Relaxed structures: P-3m1 CaO2H2(0001) on Fd-3m Ge(111)

4 cells of CaO2H2(0001) on 3 of Ge(111), with [2-1-10] along [1-21]; the film is strained by −3.0% and −3.0% in the plane and +1.9% along its normal. The learned potential PET-MAD placed the film on the substrate, for up to three pairs of terminations. DFT then relaxed up to 6 Å on each side of the interface, with the rest of the substrate held and the rest of the film rigid, and the same atoms of each slab alone.

The interface (16 Ca, 42 Ge, 35 H and 32 O atoms), relaxed in r2SCAN+rVV10:
125
Lattice="0 6.9296 0 -6.0012 -3.4648 0 0 0 57.6" pbc="T T F"
H -5.991 1.156 7.183
H -1.99 1.156 7.183
H -3.99 4.621 7.183
Ge -5.992 1.157 8.725
Ge -1.992 1.157 8.725
Ge -3.992 4.622 8.725
Ge -5.993 -1.153 9.504
Ge -3.993 2.312 9.504
Ge -1.992 5.776 9.504
Ge -5.994 -1.154 11.949
Ge -3.993 2.311 11.949
Ge -1.993 5.775 11.949
Ge -3.994 0.001 12.771
Ge -5.994 3.465 12.771
Ge -1.993 3.465 12.771
Ge -4.001 0 15.22
Ge 0 0 15.22
Ge -2 3.465 15.22
Ge -4.001 -2.31 16.037
Ge -2 1.155 16.037
Ge 0 4.62 16.037
Ge -4.001 -2.31 18.487
Ge -2 1.155 18.487
Ge 0 4.62 18.487
Ge -2 -1.155 19.304
Ge -4.001 2.31 19.304
Ge 0 2.31 19.304
Ge -2 -1.155 21.754
Ge -4.001 2.31 21.754
Ge 0 2.31 21.754
Ge -4.001 0 22.57
Ge 0 0 22.57
Ge -2 3.465 22.57
Ge -4.006 0.005 25.033
Ge 0 0.007 25.032
Ge -2.003 3.467 25.031
Ge -4.005 -2.31 25.847
Ge -6 1.159 25.844
Ge -2.003 1.165 25.847
Ge -3.876 -2.216 28.343
Ge -1.98 1.027 28.347
Ge -0.129 4.694 28.339
Ge -3.997 2.318 28.722
Ge -5.99 -1.138 28.857
Ge -1.995 -1.141 29.543
H -3.366 3.529 31.515
H -3.364 -0.263 31.564
H -0.558 1.482 31.562
H -0.646 5.099 31.572
O -3.478 3.323 32.446
O -3.481 -0.175 32.513
O -0.505 1.544 32.517
O -0.502 5.025 32.518
Ca -4.484 1.578 33.603
Ca -4.496 -1.896 33.678
Ca -1.496 -0.177 33.73
Ca -1.49 3.295 33.684
O -5.48 -0.145 34.837
O -2.512 1.575 34.857
O -5.472 3.287 34.854
O -2.505 5.015 34.889
H -5.462 -0.123 35.8
H -2.552 1.577 35.819
H -5.442 3.271 35.817
H -2.503 4.997 35.852
H -3.484 -0.189 36.374
H -0.498 1.569 36.374
H -3.486 3.301 36.374
H -0.496 5.035 36.374
O -3.494 -0.168 37.337
O -0.494 1.565 37.337
O -3.494 3.297 37.337
O -0.494 5.03 37.337
Ca -4.494 -1.9 38.529
Ca -1.493 -0.168 38.529
Ca -4.494 1.565 38.529
Ca -1.493 3.297 38.529
O -5.494 -0.169 39.72
O -2.493 1.563 39.72
O -5.494 3.296 39.72
O -2.493 5.028 39.72
H -5.492 -0.169 40.687
H -2.491 1.563 40.687
H -5.492 3.296 40.687
H -2.491 5.028 40.687
H -3.493 -0.166 41.191
H -0.493 1.566 41.191
H -3.493 3.298 41.191
H -0.493 5.031 41.191
O -3.494 -0.168 42.158
O -0.494 1.565 42.158
O -3.494 3.297 42.158
O -0.494 5.03 42.158
Ca -4.494 -1.9 43.35
Ca -1.493 -0.168 43.35
Ca -4.494 1.565 43.35
Ca -1.493 3.297 43.35
O -5.494 -0.169 44.541
O -2.493 1.563 44.541
O -5.494 3.296 44.541
O -2.493 5.028 44.541
H -5.494 -0.167 45.503
H -2.493 1.565 45.503
H -5.494 3.298 45.503
H -2.493 5.03 45.503
H -3.496 -0.168 46.074
H -0.496 1.564 46.074
H -3.496 3.297 46.074
H -0.496 5.029 46.074
O -3.495 -0.168 47.035
O -0.494 1.565 47.035
O -3.495 3.297 47.035
O -0.494 5.03 47.035
Ca -4.495 -1.9 48.229
Ca -1.494 -0.168 48.229
Ca -4.495 1.565 48.229
Ca -1.494 3.297 48.229
O -5.496 -0.17 49.404
O -2.495 1.563 49.404
O -5.496 3.295 49.404
O -2.495 5.028 49.404
H -5.484 -0.166 50.36
H -2.483 1.567 50.36
H -5.484 3.299 50.36
H -2.483 5.032 50.36

The strained slab of P-3m1 CaO2H2(0001) alone (16 Ca, 32 H and 32 O atoms), relaxed in r2SCAN+rVV10:
80
Lattice="0 6.9296 0 -6.0012 -3.4648 0 0 0 32" pbc="T T F"
H -3.484 -0.176 6.586
H -0.482 1.554 6.586
H -3.484 3.285 6.586
H -0.484 5.022 6.586
O -3.494 -0.168 7.544
O -0.493 1.564 7.543
O -3.494 3.296 7.544
O -0.493 5.029 7.544
Ca -4.493 -1.902 8.721
Ca -1.492 -0.169 8.722
Ca -4.493 1.563 8.722
Ca -1.492 3.296 8.721
O -5.494 -0.169 9.908
O -2.493 1.564 9.909
O -5.494 3.296 9.909
O -2.493 5.029 9.908
H -5.491 -0.172 10.871
H -2.489 1.558 10.872
H -5.49 3.295 10.872
H -2.49 5.022 10.871
H -3.494 -0.179 11.436
H -0.493 1.558 11.436
H -3.493 3.286 11.436
H -0.492 5.024 11.436
O -3.501 -0.173 12.399
O -0.5 1.559 12.399
O -3.501 3.291 12.399
O -0.5 5.024 12.399
Ca -4.5 -1.906 13.591
Ca -1.5 -0.173 13.591
Ca -4.5 1.559 13.591
Ca -1.5 3.292 13.591
O -5.501 -0.175 14.782
O -2.5 1.557 14.782
O -5.501 3.29 14.782
O -2.5 5.022 14.782
H -5.499 -0.175 15.749
H -2.498 1.558 15.749
H -5.499 3.29 15.749
H -2.498 5.023 15.749
H -3.5 -0.172 16.252
H -0.499 1.56 16.252
H -3.5 3.293 16.252
H -0.499 5.025 16.252
O -3.501 -0.173 17.219
O -0.5 1.559 17.219
O -3.501 3.291 17.219
O -0.5 5.024 17.219
Ca -4.5 -1.906 18.411
Ca -1.5 -0.173 18.411
Ca -4.5 1.559 18.411
Ca -1.5 3.292 18.411
O -5.501 -0.175 19.603
O -2.5 1.557 19.603
O -5.501 3.29 19.603
O -2.5 5.022 19.603
H -5.5 -0.173 20.564
H -2.5 1.56 20.564
H -5.5 3.292 20.564
H -2.5 5.024 20.564
H -3.503 -0.174 21.136
H -0.502 1.558 21.136
H -3.503 3.291 21.136
H -0.502 5.023 21.136
O -3.501 -0.173 22.097
O -0.501 1.559 22.097
O -3.501 3.291 22.097
O -0.501 5.024 22.097
Ca -4.501 -1.906 23.29
Ca -1.501 -0.174 23.29
Ca -4.501 1.559 23.29
Ca -1.501 3.291 23.29
O -5.503 -0.175 24.465
O -2.502 1.557 24.465
O -5.503 3.289 24.465
O -2.502 5.022 24.465
H -5.491 -0.171 25.422
H -2.49 1.561 25.422
H -5.491 3.293 25.422
H -2.49 5.026 25.422
